Relaxed point defects in Sc6V24C25 (Cm)

Each is one defect in a periodic cell, named by the atoms that it adds and removes. Nearby atoms may have rearranged, and its site needn't be the most stable one. Unless it was free, the lattice is the bulk crystal's, which may come from another functional.

One interstitial H atom (C25HSc6V24), relaxed in r2SCAN with the lattice free:
56
Lattice="-6.423 -4.5174 -0.0465 1.9992 0.0001 -9.7814 10.8469 -0.0002 9.8745" pbc="T T T"
H 2.035 -0.018 -9.62
C -2.051 -2.99 -8.789
C 0.317 -1.658 -7.844
V 4.578 -0.009 -7.29
C 2.729 -0.009 -6.845
V 0.626 -2.908 -6.242
C -1.381 -2.965 -5.949
V 3.073 -1.636 -5.478
C 1.006 -1.547 -4.845
Sc 5.385 -0.009 -4.376
V -1.071 -1.654 -4.319
C 3.356 -2.952 -3.964
V 1.389 -2.892 -3.524
V 1.194 -0.009 -3.411
C -0.672 -2.999 -2.908
C 5.751 -1.536 -2.862
V -2.762 -2.935 -2.405
V 3.661 -1.6 -2.358
C 1.665 -1.573 -2.016
V -0.308 -1.656 -1.59
V 6.115 -2.879 -1.545
V 5.956 -0.009 -1.416
C 4.045 -2.905 -0.969
C 4.092 -0.009 -0.995
Sc 2.005 -0.009 -0.488
V 1.991 -2.903 -0.376
V 8.414 -1.633 -0.329
C -0.01 -2.982 -0.076
C 6.413 -1.554 -0.029
V -1.998 -2.951 0.35
V 4.426 -1.585 0.396
Sc 10.852 -0.009 0.545
C 2.373 -1.545 1.039
C 8.786 -0.009 1.032
Sc 6.731 -0.009 1.518
V 6.729 -2.876 1.625
V 0.305 -1.659 1.577
C 4.741 -2.877 1.984
V 2.768 -2.905 2.352
V 9.191 -1.63 2.398
C 0.7 -3.003 2.999
C 7.123 -1.533 3.045
Sc 11.487 -0.009 3.526
V 5.049 -1.627 3.586
C 3.042 -1.57 3.879
V 7.497 -2.899 4.35
V 7.319 -0.009 4.469
C 5.472 -0.009 4.93
C 5.43 -2.989 4.983
V 3.352 -2.882 5.508
C 7.78 -1.584 5.864
V 5.813 -1.643 6.304
C 10.191 -0.009 6.891
Sc 8.103 -0.009 7.377
C 6.088 -2.963 7.812
C 8.468 -1.631 8.859
